Relaxed structures: Pnma SrY2O4(100) on Fd-3m Ge(111)

2 cells of SrY2O4(100) on 6 of Ge(111), with [010] along [1-21]; the film is strained by +1.8% and +1.0% in the plane and −1.0% along its normal. The learned potential PET-MAD placed the film on the substrate, for up to three pairs of terminations. DFT then relaxed up to 6 Å on each side of the interface, with the rest of the substrate held and the rest of the film rigid, and the same atoms of each slab alone.

The interface (84 Ge, 6 H, 64 O, 16 Sr and 32 Y atoms), relaxed in r2SCAN+rVV10:
202
Lattice="0 6.9296 0 -12.0024 0 0 0 0 57.6" pbc="T T F"
H -9.992 1.156 7.158
H -5.991 1.156 7.158
H -1.99 1.156 7.158
H -11.992 4.621 7.158
H -7.991 4.621 7.158
H -3.99 4.621 7.158
Ge -9.993 1.157 8.7
Ge -5.992 1.157 8.7
Ge -1.992 1.157 8.7
Ge -11.994 4.622 8.7
Ge -7.993 4.622 8.7
Ge -3.992 4.622 8.7
Ge -11.994 2.312 9.479
Ge -7.994 2.312 9.479
Ge -3.993 2.312 9.479
Ge -9.994 5.776 9.479
Ge -5.993 5.776 9.479
Ge -1.992 5.776 9.479
Ge -11.995 2.311 11.924
Ge -7.994 2.311 11.924
Ge -3.993 2.311 11.924
Ge -9.994 5.775 11.924
Ge -5.994 5.775 11.924
Ge -1.993 5.775 11.924
Ge -11.995 0.001 12.746
Ge -7.995 0.001 12.746
Ge -3.994 0.001 12.746
Ge -9.995 3.465 12.746
Ge -5.994 3.465 12.746
Ge -1.994 3.465 12.746
Ge -8.002 0 15.195
Ge -4.001 0 15.195
Ge 0 0 15.195
Ge -10.002 3.465 15.195
Ge -6.001 3.465 15.195
Ge -2 3.465 15.195
Ge -10.002 1.155 16.012
Ge -6.001 1.155 16.012
Ge -2 1.155 16.012
Ge -8.002 4.62 16.012
Ge -4.001 4.62 16.012
Ge 0 4.62 16.012
Ge -10.002 1.155 18.462
Ge -6.001 1.155 18.462
Ge -2 1.155 18.462
Ge -8.002 4.62 18.462
Ge -4.001 4.62 18.462
Ge 0 4.62 18.462
Ge -8.002 2.31 19.279
Ge -4.001 2.31 19.279
Ge 0 2.31 19.279
Ge -10.002 5.775 19.279
Ge -6.001 5.775 19.279
Ge -2 5.775 19.279
Ge -8.002 2.31 21.729
Ge -4.001 2.31 21.729
Ge 0 2.31 21.729
Ge -10.002 5.775 21.729
Ge -6.001 5.775 21.729
Ge -2 5.775 21.729
Ge -8.002 0 22.545
Ge -4.001 0 22.545
Ge 0 0 22.545
Ge -10.002 3.465 22.545
Ge -6.001 3.465 22.545
Ge -2 3.465 22.545
Ge -8 0.037 24.961
Ge -1.977 3.434 25.002
Ge -10.038 3.505 25.001
Ge -5.972 3.474 24.984
Ge -3.898 6.912 25
Ge -0.029 0.014 25.07
Ge -5.947 1.119 25.659
Ge -7.994 4.65 25.69
Ge -9.965 1.2 25.826
Ge -3.959 4.59 25.805
Ge -0.028 4.626 25.895
Ge -1.999 1.181 26.024
Ge -6.078 1.127 28.078
Ge -8.11 4.719 28.121
Ge -8.238 2.256 28.335
Ge -3.773 4.58 28.258
Ge -10.335 1.059 28.376
Ge -0.163 4.533 28.366
Ge -2.037 1.045 28.58
Ge -5.811 5.694 28.914
Ge -4.191 2.28 29.119
Ge -10.165 5.69 29.207
Ge -0.105 2.331 29.547
Ge -2.008 5.687 29.603
O -5.692 5.712 30.797
Sr -7.682 0.369 30.898
O -4.906 2.293 30.855
Sr -7.459 3.853 31.024
O -9.008 2.174 31.972
O -8.941 5.576 32.06
Y -4.479 0.513 32.374
Y -4.425 3.952 32.407
Y -10.602 0.469 32.54
Y -10.577 3.912 32.526
O -2.354 0.491 32.615
O -2.327 3.93 32.638
O -6.665 0.49 33.179
O -11.672 5.654 33.205
O -11.647 2.186 33.297
O -6.608 3.892 33.281
O -4.232 5.697 33.846
Y -1.835 5.683 33.848
O -4.227 2.21 33.858
Y -1.828 2.203 33.87
Y -7.882 2.178 34.01
Y -7.835 5.653 34
O -9.404 0.446 34.435
O -9.399 3.918 34.447
O -1.073 0.459 35.333
O -1.068 3.944 35.337
Sr -4.923 0.467 35.714
Sr -11.063 2.196 35.727
Sr -4.943 3.929 35.706
Sr -11.064 5.654 35.705
O -7.07 2.193 36.07
O -7.053 5.668 36.079
O -3.401 2.195 36.914
O -3.401 5.66 36.914
O -10.121 0.46 37.449
Y -7.854 0.471 37.389
Y -1.842 0.471 37.429
O -10.121 3.924 37.449
Y -7.854 3.936 37.389
Y -1.842 3.936 37.429
O -0.588 2.202 38.04
O -0.588 5.666 38.04
O -5.787 0.461 38.315
O -5.787 3.925 38.315
O -8.255 2.205 38.905
Y -4.527 2.191 38.925
O -8.255 5.67 38.905
Y -4.527 5.656 38.925
Y -10.52 2.197 38.965
Y -10.52 5.662 38.965
O -2.971 0.467 39.441
O -2.971 3.932 39.441
O -11.297 0.46 40.28
O -11.297 3.925 40.28
Sr -1.395 2.179 40.642
Sr -1.395 5.644 40.642
Sr -7.394 0.446 40.678
Sr -7.394 3.911 40.678
O -5.296 2.195 41.039
O -5.296 5.659 41.039
O -8.97 2.2 41.88
O -8.97 5.665 41.88
Y -10.525 0.46 42.395
Y -4.518 0.465 42.353
O -2.252 0.474 42.414
Y -10.525 3.925 42.395
Y -4.518 3.93 42.353
O -2.252 3.939 42.414
O -11.785 2.194 43.004
O -11.785 5.658 43.004
O -6.587 0.473 43.278
O -6.587 3.938 43.278
Y -7.842 2.207 43.891
O -4.117 2.194 43.87
Y -1.851 2.201 43.93
Y -7.842 5.672 43.891
O -4.117 5.659 43.87
Y -1.851 5.665 43.93
O -9.401 0.464 44.405
O -9.401 3.929 44.405
O -1.099 0.467 45.236
O -1.099 3.932 45.236
Sr -5.078 0.467 45.619
Sr -10.903 2.196 45.635
Sr -5.078 3.932 45.619
Sr -10.903 5.661 45.635
O -7.039 2.199 46.005
O -7.039 5.664 46.005
O -3.394 2.199 46.882
O -3.394 5.663 46.882
Y -1.794 0.466 47.316
Y -1.794 3.931 47.316
O -10.154 0.468 47.384
O -10.154 3.933 47.384
Y -7.828 0.469 47.517
Y -7.828 3.934 47.517
O -0.618 2.199 47.934
O -0.618 5.664 47.934
O -5.617 0.468 48.166
O -5.617 3.933 48.166
Y -4.459 2.2 48.746
Y -4.459 5.665 48.746
O -8.327 2.201 48.767
O -8.327 5.666 48.767
Y -10.482 2.202 48.928
Y -10.482 5.667 48.928
O -2.94 0.467 49.469
O -2.94 3.932 49.469
O -11.528 0.469 50.133
O -11.528 3.933 50.133
Sr -1.232 2.199 50.368
Sr -1.232 5.663 50.368

The strained slab of Pnma SrY2O4(100) alone (64 O, 16 Sr and 32 Y atoms), relaxed in r2SCAN+rVV10:
112
Lattice="0 6.9296 0 -12.0024 0 0 0 0 33.6" pbc="T T F"
Sr -7.211 0.501 7.128
Sr -7.21 3.965 7.128
O -5.491 2.233 7.324
O -5.492 5.698 7.324
O -8.923 2.233 7.987
O -8.922 5.698 7.987
Y -4.455 0.501 8.549
Y -4.455 3.966 8.549
Y -10.44 0.502 8.725
O -2.3 0.5 8.685
Y -10.44 3.966 8.725
O -2.3 3.965 8.685
O -11.597 2.234 9.286
O -11.597 5.699 9.286
O -6.609 0.501 9.517
O -6.609 3.966 9.517
Y -1.803 2.232 9.944
Y -1.803 5.697 9.943
O -4.129 2.232 10.076
O -4.129 5.697 10.076
Y -7.782 2.234 10.158
Y -7.782 5.698 10.158
O -9.369 0.502 10.579
O -9.369 3.967 10.579
O -1.01 0.501 11.451
O -1.01 3.966 11.452
Sr -4.88 0.497 11.846
Sr -4.881 3.962 11.846
Sr -11.06 2.235 11.86
Sr -11.06 5.699 11.86
O -7.066 2.236 12.218
O -7.065 5.7 12.217
O -3.371 2.229 13.056
O -3.371 5.694 13.056
Y -7.824 0.505 13.53
Y -7.824 3.97 13.53
O -10.091 0.494 13.59
Y -1.812 0.506 13.571
O -10.091 3.958 13.59
Y -1.812 3.97 13.571
O -0.558 2.236 14.182
O -0.558 5.701 14.182
O -5.756 0.495 14.457
O -5.756 3.959 14.457
O -8.224 2.239 15.046
O -8.224 5.704 15.046
Y -10.49 2.232 15.107
Y -4.497 2.225 15.066
Y -10.49 5.696 15.107
Y -4.497 5.69 15.066
O -2.941 0.502 15.583
O -2.941 3.966 15.583
O -11.267 0.494 16.421
O -11.267 3.959 16.421
Sr -7.364 0.48 16.819
Sr -1.365 2.213 16.784
Sr -7.364 3.945 16.819
Sr -1.365 5.678 16.784
O -5.266 2.229 17.181
O -5.266 5.694 17.181
O -8.939 2.234 18.021
O -8.939 5.699 18.021
Y -10.495 0.494 18.536
Y -4.488 0.499 18.495
Y -10.495 3.959 18.536
Y -4.488 3.964 18.495
O -2.221 0.508 18.556
O -2.221 3.973 18.556
O -11.755 2.228 19.145
O -11.755 5.693 19.145
O -6.557 0.507 19.42
O -6.557 3.972 19.42
Y -7.812 2.241 20.033
O -4.087 2.228 20.012
Y -7.812 5.706 20.033
O -4.087 5.693 20.012
Y -1.821 2.235 20.072
Y -1.821 5.7 20.072
O -9.37 0.499 20.547
O -9.37 3.963 20.547
O -1.069 0.501 21.378
O -1.069 3.966 21.378
Sr -5.048 0.501 21.761
Sr -10.873 2.23 21.776
Sr -5.048 3.966 21.761
Sr -10.873 5.695 21.776
O -7.009 2.233 22.146
O -7.009 5.698 22.146
O -3.363 2.233 23.024
O -3.363 5.698 23.024
O -10.124 0.502 23.526
Y -1.764 0.501 23.457
O -10.124 3.967 23.526
Y -1.764 3.965 23.457
Y -7.798 0.503 23.659
Y -7.798 3.968 23.659
O -0.588 2.233 24.076
O -0.588 5.698 24.076
O -5.587 0.502 24.308
O -5.587 3.967 24.308
O -8.297 2.235 24.909
Y -4.429 2.235 24.888
O -8.297 5.7 24.909
Y -4.429 5.699 24.888
Y -10.452 2.236 25.069
Y -10.452 5.701 25.069
O -2.909 0.502 25.611
O -2.909 3.966 25.611
O -11.498 0.503 26.275
O -11.498 3.968 26.275
Sr -1.202 2.233 26.509
Sr -1.202 5.697 26.509
